Relaxed structures: P2/c ScNbO4(010) on C2/c Ta2O5(111)

2 cells of ScNbO4(010) on 1 of Ta2O5(111), with [101] along [1-10]; the film is strained by +3.6% and −1.4% in the plane and −1.5% along its normal. The learned potential PET-MAD placed the film on the substrate, for up to three pairs of terminations. DFT then relaxed up to 6 Å on each side of the interface, with the rest of the substrate held and the rest of the film rigid, and the same atoms of each slab alone.

The interface (16 Nb, 124 O, 16 Sc and 24 Ta atoms), relaxed in r2SCAN+rVV10:
180
Lattice="6.841 0 0 -0.4338 7.3202 0 0 0 56" pbc="T T F"
O -0.031 6.255 7.206
O 2.839 6.934 7.349
O -0.086 2.358 7.636
O 1.905 4.12 7.821
O 4.901 4.379 7.98
Ta 0.032 4.457 8.014
Ta 0.146 0.578 8.16
O 3.639 2.031 8.653
Ta 3.546 0.095 8.99
Ta 3.426 3.82 8.999
O 5.511 0.101 9.101
O 1.539 0.635 9.381
O 0.149 4.944 9.73
O 2.741 5.662 9.909
O 1.956 3.201 10.551
O 4.515 3.847 10.694
O 3.564 0.957 11.166
Ta 1.607 1.492 11.428
O 6.51 1.545 11.391
Ta 1.417 5.087 11.4
O 1.004 6.838 11.752
O 4.975 6.304 11.979
Ta 5.091 0.754 12.392
O -0.039 4.292 12.364
Ta 4.903 4.379 12.409
O 2.853 4.939 12.711
O 1.89 2.042 13.128
O 4.461 2.63 13.257
O 3.679 0.176 13.886
O 6.249 0.764 14.016
O 4.853 5.187 14.433
Ta 3.056 2.04 14.727
Ta 2.823 5.728 14.697
O 0.914 5.825 14.711
O 2.722 3.805 15.151
O -0.146 3.226 15.294
O 1.661 1.205 15.734
Ta 6.593 1.302 15.747
Ta 6.361 4.99 15.717
O 4.563 1.843 16.011
O 3.167 6.266 16.428
O 5.737 6.854 16.558
O 4.956 4.4 17.187
O 0.685 4.988 17.317
O 6.564 2.092 17.733
Ta 4.534 2.632 17.998
O 2.625 2.729 18.011
Ta 4.332 6.265 18.028
O 4.432 0.709 18.451
O 1.564 0.13 18.594
Ta 1.23 1.894 19.018
O 2.938 5.43 19.034
Ta 1.029 5.527 19.047
O 5.84 6.068 19.312
O 4.878 3.171 19.729
O 0.607 3.759 19.858
O 6.666 1.304 20.488
O 2.396 1.893 20.617
O 1 6.316 21.034
Ta 6.068 3.178 21.337
O 3.895 6.928 21.33
Ta 5.793 6.855 21.284
O 5.71 4.928 21.761
O 2.812 4.368 21.854
O 4.685 2.318 22.317
Ta 2.776 2.392 22.341
Ta 2.486 6.098 22.348
O 0.717 3.006 22.695
O 6.515 0.053 23.04
O 2.294 0.687 23.134
O 1.046 5.509 23.823
O 3.654 6.176 23.963
O 2.887 3.326 24.161
Ta 0.756 0.029 24.666
Ta 0.785 3.71 24.662
O 0.709 1.838 25.031
O 5.777 3.863 24.953
O 4.393 1.537 25.485
Ta 3.996 3.423 25.723
Ta 3.722 6.96 25.653
O 1.841 7.046 25.773
O 5.808 6.98 25.921
O 1.931 3.857 26.255
O 4.237 5.194 26.529
O 3.866 2.823 27.67
O -0.165 3.142 27.666
O 3.474 7.15 27.768
O 0.563 6.146 27.899
Sc 5.434 6.354 28.101
Sc 1.796 3.167 28.231
Nb 5.393 2.796 28.895
Nb 1.969 6.745 28.871
O 1.858 1.277 29.19
O 5.891 0.941 29.251
O 2.335 4.759 29.298
O 5.147 4.803 29.345
O 0.103 3.026 30.383
O 4.063 2.84 30.52
O 0.536 6.576 30.531
O 3.286 6.713 30.521
Nb 0.48 1.104 30.884
Nb 3.692 4.79 30.892
Sc 0.263 4.781 31.595
Sc 3.894 1.121 31.676
O 1.887 1.548 32.049
O 5.91 0.742 32.059
O 2.265 4.378 32.051
O 5.113 5.2 32.065
O 4.084 2.554 33.291
O 0.08 3.363 33.291
O 0.447 6.214 33.291
O 3.284 7.023 33.291
Sc 2.082 2.956 33.724
Sc 5.285 6.616 33.724
Nb 5.502 2.958 34.456
Nb 1.865 6.619 34.456
O 5.907 1.049 34.875
O 1.903 1.206 34.88
O 2.269 4.709 34.875
O 5.106 4.866 34.88
O 4.086 2.88 36.062
O 0.083 3.035 36.058
O 0.449 6.54 36.062
O 3.287 6.695 36.058
Nb 0.479 1.128 36.481
Nb 3.683 4.788 36.481
Sc 3.899 1.128 37.212
Sc 0.261 4.788 37.212
O 5.902 0.723 37.644
O 1.899 1.532 37.646
O 2.265 4.383 37.644
O 5.103 5.192 37.646
O 4.084 2.554 38.88
O 0.08 3.363 38.881
O 0.447 6.214 38.88
O 3.284 7.023 38.881
Sc 2.082 2.956 39.313
Sc 5.285 6.616 39.313
Nb 5.502 2.958 40.046
Nb 1.865 6.619 40.046
O 5.907 1.049 40.464
O 1.903 1.206 40.469
O 2.269 4.709 40.464
O 5.106 4.866 40.469
O 0.083 3.035 41.648
O 3.287 6.695 41.648
O 4.086 2.88 41.651
O 0.449 6.54 41.651
Nb 0.479 1.128 42.07
Nb 3.683 4.788 42.07
Sc 3.899 1.128 42.801
Sc 0.261 4.788 42.801
O 5.902 0.723 43.233
O 1.899 1.532 43.236
O 2.265 4.383 43.233
O 5.103 5.192 43.236
O 4.075 2.58 44.422
O 0.085 3.336 44.423
O 0.438 6.24 44.422
O 3.289 6.996 44.423
Sc 2.083 2.957 44.925
Sc 5.286 6.617 44.925
Nb 5.501 2.961 45.569
Nb 1.863 6.621 45.569
O 5.802 1.068 46.07
O 1.999 1.188 46.077
O 2.165 4.728 46.07
O 5.203 4.848 46.077
O 3.984 2.93 47.158
O 0.159 2.99 47.161
O 0.347 6.59 47.158
O 3.363 6.65 47.161
Nb 0.462 1.127 47.763
Nb 3.666 4.787 47.763
Sc 3.877 1.131 47.993
Sc 0.239 4.791 47.993
O 5.774 1.005 48.792
O 1.99 1.254 48.798
O 2.137 4.665 48.792
O 5.194 4.914 48.798

The strained slab of P2/c ScNbO4(010) alone (16 Nb, 64 O and 16 Sc atoms), relaxed in r2SCAN+rVV10:
96
Lattice="6.841 0 0 -0.4338 7.3202 0 0 0 34.56" pbc="T T F"
O 0.021 3.091 6.727
O 0.495 6.484 6.729
O 3.811 2.813 6.819
O 3.546 6.763 6.818
Sc 1.852 2.988 7.593
Sc 5.503 6.59 7.592
Nb 5.35 2.925 7.795
Nb 2.008 6.651 7.795
O 5.8 1.091 8.41
O 1.993 1.165 8.408
O 2.214 4.772 8.4
O 5.146 4.805 8.398
O 0.266 3.025 9.421
O 0.258 6.552 9.422
O 4.044 2.891 9.556
O 3.319 6.685 9.555
Nb 0.479 1.128 9.974
Nb 3.682 4.788 9.993
Sc 0.263 4.787 10.617
Sc 3.9 1.127 10.661
O 5.903 0.762 11.138
O 1.896 1.493 11.139
O 2.249 4.396 11.131
O 5.117 5.18 11.131
O 4.084 2.554 12.329
O 0.08 3.364 12.329
O 0.447 6.214 12.329
O 3.284 7.024 12.329
Sc 2.082 2.956 12.761
Sc 5.285 6.617 12.761
Nb 5.502 2.959 13.494
Nb 1.865 6.619 13.494
O 5.907 1.05 13.912
O 1.903 1.206 13.917
O 2.269 4.71 13.912
O 5.107 4.866 13.917
O 4.086 2.88 15.099
O 0.083 3.035 15.096
O 0.449 6.541 15.099
O 3.287 6.696 15.096
Nb 0.479 1.129 15.518
Nb 3.683 4.789 15.518
Sc 3.899 1.129 16.249
Sc 0.262 4.789 16.249
O 5.902 0.723 16.682
O 1.899 1.532 16.684
O 2.265 4.383 16.682
O 5.103 5.193 16.684
O 4.084 2.554 17.918
O 0.08 3.364 17.918
O 0.447 6.214 17.918
O 3.284 7.024 17.918
Sc 2.082 2.956 18.35
Sc 5.285 6.617 18.35
Nb 5.502 2.959 19.083
Nb 1.865 6.619 19.083
O 5.907 1.05 19.501
O 1.903 1.206 19.506
O 2.269 4.71 19.501
O 5.107 4.866 19.506
O 4.086 2.88 20.689
O 0.083 3.035 20.685
O 0.449 6.541 20.689
O 3.287 6.696 20.685
Nb 0.479 1.129 21.107
Nb 3.683 4.789 21.107
Sc 3.899 1.129 21.838
Sc 0.262 4.789 21.838
O 5.902 0.723 22.271
O 1.899 1.532 22.273
O 2.265 4.383 22.271
O 5.103 5.193 22.273
O 4.075 2.581 23.46
O 0.086 3.336 23.46
O 0.438 6.241 23.46
O 3.289 6.996 23.46
Sc 2.083 2.957 23.963
Sc 5.287 6.617 23.963
Nb 5.501 2.962 24.606
Nb 1.863 6.622 24.606
O 5.802 1.069 25.107
O 1.999 1.188 25.114
O 2.165 4.729 25.107
O 5.203 4.848 25.114
O 3.984 2.93 26.195
O 0.159 2.99 26.198
O 0.347 6.59 26.195
O 3.363 6.65 26.198
Nb 0.462 1.128 26.8
Nb 3.666 4.788 26.8
Sc 3.877 1.132 27.031
Sc 0.239 4.792 27.031
O 5.774 1.005 27.83
O 1.99 1.254 27.836
O 2.137 4.665 27.83
O 5.194 4.914 27.836
